Relaxed surfaces of Nb2Ni7 (C2/m)

Miller indices refer to the conventional cell with roughly a = 4.6 Å, b = 8.0 Å, c = 6.2 Å, beta = 106.1°. A slab's termination, or an adsorbate's site, needn't be the most stable one. Unless it was free, the lattice is the bulk crystal's, which may come from another functional.

A (001) slab (4 Nb and 14 Ni atoms), relaxed in RPBE with the first 7 atoms held:
18
Lattice="4.6147 0 0 2.3073 4.0746 0 0 0 25.1781" pbc="T T F"
Ni 2.732 1.297 11.293
Ni 5.039 2.778 11.293
Nb 0.405 0 11.793
Ni 2.736 0 13.385
Ni 1.582 2.037 13.385
Ni 3.89 2.037 13.385
Nb 0.452 0 14.977
Ni 4.583 0 7.423
Ni 3.433 2.04 7.472
Ni 5.74 2.035 7.472
Nb 2.29 0 8.938
Ni 4.592 1.287 9.503
Ni 2.285 2.787 9.503
Ni 2.745 1.285 15.476
Ni 5.052 2.789 15.476
Ni 5.244 1.255 17.304
Ni 2.936 2.82 17.304
Nb 2.927 0 17.551

A (001) slab (4 Nb and 14 Ni atoms), relaxed in RPBE with the first 9 atoms held:
18
Lattice="4.6147 0 0 2.3073 4.0746 0 0 0 25.1781" pbc="T T F"
Ni 4.583 0 6.173
Ni 3.433 2.04 6.222
Ni 5.74 2.035 6.222
Nb 2.29 0 7.688
Ni 4.592 1.287 8.253
Ni 2.285 2.787 8.253
Ni 2.732 1.297 10.043
Ni 5.039 2.778 10.043
Nb 0.405 0 10.543
Ni 2.826 0 12.124
Ni 1.532 1.952 12.123
Ni 3.839 2.122 12.123
Nb 0.445 0 13.779
Ni 2.746 1.286 14.223
Ni 5.053 2.789 14.223
Ni 5.097 1.256 16.07
Ni 2.789 2.818 16.07
Nb 2.788 0 16.306

A (001) slab with O added as an adsorbate (12 Nb, 42 Ni and 1 O atoms), relaxed in RPBE with the first 27 atoms held:
55
Lattice="6.922 4.0746 0 -6.922 4.0746 0 0 0 25.1781" pbc="T T F"
Ni -1.182 2.04 6.222
Ni 1.126 2.035 6.222
Ni 3.433 2.04 6.222
Ni -2.339 4.075 6.173
Ni 2.275 4.075 6.173
Ni 6.89 4.075 6.173
Ni -1.182 6.11 6.222
Ni 1.126 6.114 6.222
Ni 3.433 6.11 6.222
Nb -4.632 4.075 7.688
Nb -0.017 4.075 7.688
Nb 4.597 4.075 7.688
Ni -0.023 1.287 8.253
Ni -2.33 2.787 8.253
Ni 2.285 2.787 8.253
Ni -2.33 5.362 8.253
Ni 2.285 5.362 8.253
Ni -0.023 6.862 8.253
Ni -1.883 1.297 10.043
Ni -4.19 2.778 10.043
Ni 0.424 2.778 10.043
Ni -4.19 5.371 10.043
Ni 0.424 5.371 10.043
Ni -1.883 6.852 10.043
Nb -6.517 4.075 10.543
Nb -1.902 4.075 10.543
Nb 2.712 4.075 10.543
Ni 1.528 1.946 12.126
Ni -3.085 1.952 12.129
Ni -0.778 2.126 12.118
Ni -4.09 4.075 12.132
Ni 0.528 4.075 12.133
Ni 5.139 4.075 12.126
Ni -0.778 6.023 12.118
Ni -3.085 6.198 12.129
Ni 1.528 6.203 12.126
Nb -6.465 4.075 13.725
Nb -1.849 4.075 13.775
Nb 2.765 4.075 13.757
Ni -1.858 1.284 14.225
Ni -4.182 2.792 14.235
Ni 0.427 2.763 14.232
Ni -4.182 5.357 14.235
Ni 0.427 5.387 14.232
Ni -1.858 6.865 14.225
Ni 2.982 2.829 16.046
Ni 2.982 5.32 16.046
Ni 0.646 1.317 16.133
Ni -1.637 2.802 16.068
Ni -1.637 5.347 16.068
Ni 0.646 6.832 16.133
Nb 0.639 4.075 16.285
Nb 5.175 4.075 16.304
Nb -3.934 4.075 16.383
O -5.581 4.075 17.408

A (001) slab with O added as an adsorbate (12 Nb, 42 Ni and 1 O atoms), relaxed in RPBE with the first 27 atoms held:
55
Lattice="6.922 4.0746 0 -6.922 4.0746 0 0 0 25.1781" pbc="T T F"
Ni -1.182 2.04 6.222
Ni 1.126 2.035 6.222
Ni 3.433 2.04 6.222
Ni -2.339 4.075 6.173
Ni 2.275 4.075 6.173
Ni 6.89 4.075 6.173
Ni -1.182 6.11 6.222
Ni 1.126 6.114 6.222
Ni 3.433 6.11 6.222
Nb -4.632 4.075 7.688
Nb -0.017 4.075 7.688
Nb 4.597 4.075 7.688
Ni -0.023 1.287 8.253
Ni -2.33 2.787 8.253
Ni 2.285 2.787 8.253
Ni -2.33 5.362 8.253
Ni 2.285 5.362 8.253
Ni -0.023 6.862 8.253
Ni -1.883 1.297 10.043
Ni -4.19 2.778 10.043
Ni 0.424 2.778 10.043
Ni -4.19 5.371 10.043
Ni 0.424 5.371 10.043
Ni -1.883 6.852 10.043
Nb -6.517 4.075 10.543
Nb -1.902 4.075 10.543
Nb 2.712 4.075 10.543
Ni -3.075 1.964 12.129
Ni 1.54 1.953 12.13
Ni -0.768 2.117 12.117
Ni -4.104 4.075 12.147
Ni 0.514 4.074 12.117
Ni 5.129 4.074 12.118
Ni -0.769 6.032 12.116
Ni -3.075 6.185 12.129
Ni 1.54 6.196 12.13
Nb -6.471 4.075 13.776
Nb -1.895 4.075 13.759
Nb 2.727 4.075 13.771
Ni -1.858 1.279 14.213
Ni -4.171 2.748 14.238
Ni 0.427 2.796 14.215
Ni -4.172 5.402 14.239
Ni 0.426 5.353 14.215
Ni -1.859 6.87 14.214
Ni 0.179 1.262 16.03
Ni -2.136 2.819 16.02
Ni -2.135 5.329 16.019
Ni 0.179 6.886 16.031
Ni 2.489 2.825 16.058
Ni 2.489 5.324 16.057
Nb 0.204 4.075 16.294
Nb 4.81 4.075 16.292
Nb -4.433 4.076 16.686
O -4.406 4.08 18.414

A (001) slab (12 Nb and 42 Ni atoms), relaxed in RPBE with the first 27 atoms held:
54
Lattice="6.922 4.0746 0 -6.922 4.0746 0 0 0 25.1781" pbc="T T F"
Ni -1.182 2.04 6.222
Ni 1.126 2.035 6.222
Ni 3.433 2.04 6.222
Ni -2.339 4.075 6.173
Ni 2.275 4.075 6.173
Ni 6.89 4.075 6.173
Ni -1.182 6.11 6.222
Ni 1.126 6.114 6.222
Ni 3.433 6.11 6.222
Nb -4.632 4.075 7.688
Nb -0.017 4.075 7.688
Nb 4.597 4.075 7.688
Ni -0.023 1.287 8.253
Ni -2.33 2.787 8.253
Ni 2.285 2.787 8.253
Ni -2.33 5.362 8.253
Ni 2.285 5.362 8.253
Ni -0.023 6.862 8.253
Ni -1.883 1.297 10.043
Ni -4.19 2.778 10.043
Ni 0.424 2.778 10.043
Ni -4.19 5.371 10.043
Ni 0.424 5.371 10.043
Ni -1.883 6.852 10.043
Nb -6.517 4.075 10.543
Nb -1.902 4.075 10.543
Nb 2.712 4.075 10.543
Ni -3.084 1.948 12.123
Ni 1.531 1.948 12.123
Ni -0.776 2.127 12.123
Ni -4.088 4.075 12.125
Ni 0.527 4.075 12.125
Ni 5.142 4.075 12.125
Ni -0.776 6.023 12.123
Ni -3.084 6.201 12.123
Ni 1.531 6.201 12.123
Nb -6.466 4.075 13.779
Nb -1.852 4.075 13.778
Nb 2.763 4.075 13.779
Ni -1.865 1.287 14.223
Ni -4.173 2.788 14.223
Ni 0.442 2.788 14.223
Ni -4.173 5.361 14.223
Ni 0.442 5.361 14.223
Ni -1.865 6.863 14.223
Ni 0.587 1.259 16.07
Ni -1.72 2.816 16.069
Ni 2.894 2.816 16.07
Ni -1.72 5.333 16.069
Ni 2.894 5.333 16.07
Ni 0.587 6.891 16.07
Nb -4.037 4.075 16.305
Nb 0.578 4.075 16.305
Nb 5.192 4.075 16.305
